Relaxed structures: HfFeIn5

One point defect at a time was put into HfFeIn5: Hf-on-Fe antisite; Hf vacancy. The perfect cell has 28 atoms. Its lattice was held, and the atoms relaxed.

HfFeIn5 (Pmmm), spin-polarized, relaxed in r2SCAN:
{"group": "Pmmm", "cell": {"a": 4.495, "b": 4.495, "c": 7.393}, "sites": [["Fe", "1c", 0, 0, 0.5], ["Hf", "1a", 0, 0, 0], ["In", "1f", 0.5, 0.5, 0], ["In", "2r", 0, 0.5, 0.2969], ["In", "2s", 0.5, 0, 0.2971]]}

HfFeIn5 (started in Pmmm), spin-polarized, relaxed in PBEsol:
{"group": "P4/mmm", "cell": {"a": 4.433, "c": 7.286}, "sites": [["Fe", "1b", 0, 0, 0.5], ["Hf", "1a", 0, 0, 0], ["In", "1c", 0.5, 0.5, 0], ["In", "4i", 0, 0.5, 0.3]]}

A neutral Hf-on-Fe antisite in HfFeIn5 (Pmmm), 28-atom cell, spin-polarized, relaxed in r2SCAN:
{"group": "Cmmm", "cell": {"a": 8.99, "b": 14.787, "c": 8.99}, "sites": [["Fe", "2b", 0, 0.5, 0], ["Fe", "2c", 0, 0.5, 0.5], ["Fe", "2d", 0, 0, 0.5], ["Hf", "2a", 0, 0, 0], ["Hf", "4i", 0, 0.2504, 0], ["Hf", "4j", 0, 0.2525, 0.5], ["In", "8m", 0.25, 0.25, 0.253], ["In", "8n", 0, 0.1079, 0.2602], ["In", "8n", 0, 0.3995, 0.251], ["In", "8p", 0.2404, 0.3924, 0], ["In", "8q", 0.2495, 0.3989, 0.5]]}

A neutral Hf-on-Fe antisite in HfFeIn5 (Pmmm), 28-atom cell, spin-polarized, relaxed in PBEsol:
{"group": "Cmmm", "cell": {"a": 8.866, "b": 14.571, "c": 8.866}, "sites": [["Fe", "2b", 0, 0.5, 0], ["Fe", "2c", 0, 0.5, 0.5], ["Fe", "2d", 0, 0, 0.5], ["Hf", "2a", 0, 0, 0], ["Hf", "4i", 0, 0.2462, 0], ["Hf", "4j", 0, 0.2535, 0.5], ["In", "8m", 0.25, 0.25, 0.2534], ["In", "8n", 0, 0.1066, 0.2631], ["In", "8n", 0, 0.4004, 0.2515], ["In", "8p", 0.2375, 0.3931, 0], ["In", "8q", 0.2493, 0.4004, 0.5]]}

A neutral Hf vacancy in HfFeIn5 (Pmmm), 28-atom cell, spin-polarized, relaxed in r2SCAN:
{"group": "Cmmm", "cell": {"a": 8.99, "b": 14.787, "c": 8.99}, "sites": [["Fe", "4i", 0, 0.2506, 0], ["Fe", "4j", 0, 0.2518, 0.5], ["Hf", "2b", 0, 0.5, 0], ["Hf", "2c", 0, 0.5, 0.5], ["Hf", "2d", 0, 0, 0.5], ["In", "8n", 0, 0.1469, 0.2455], ["In", "8n", 0, 0.352, 0.25], ["In", "8o", 0.2461, 0, 0.2455], ["In", "8p", 0.2447, 0.1466, 0], ["In", "8q", 0.2488, 0.1485, 0.5]]}

A neutral Hf vacancy in HfFeIn5 (Pmmm), 28-atom cell, spin-polarized, relaxed in PBEsol:
{"group": "Cmmm", "cell": {"a": 8.866, "b": 14.571, "c": 8.866}, "sites": [["Fe", "4i", 0, 0.2475, 0], ["Fe", "4j", 0, 0.2471, 0.5], ["Hf", "2a", 0, 0, 0], ["Hf", "2c", 0, 0.5, 0.5], ["Hf", "2d", 0, 0, 0.5], ["In", "8n", 0, 0.1486, 0.2497], ["In", "8n", 0, 0.3511, 0.2453], ["In", "8o", 0.2448, 0.5, 0.2447], ["In", "8p", 0.2443, 0.3518, 0], ["In", "8q", 0.2481, 0.3507, 0.5]]}
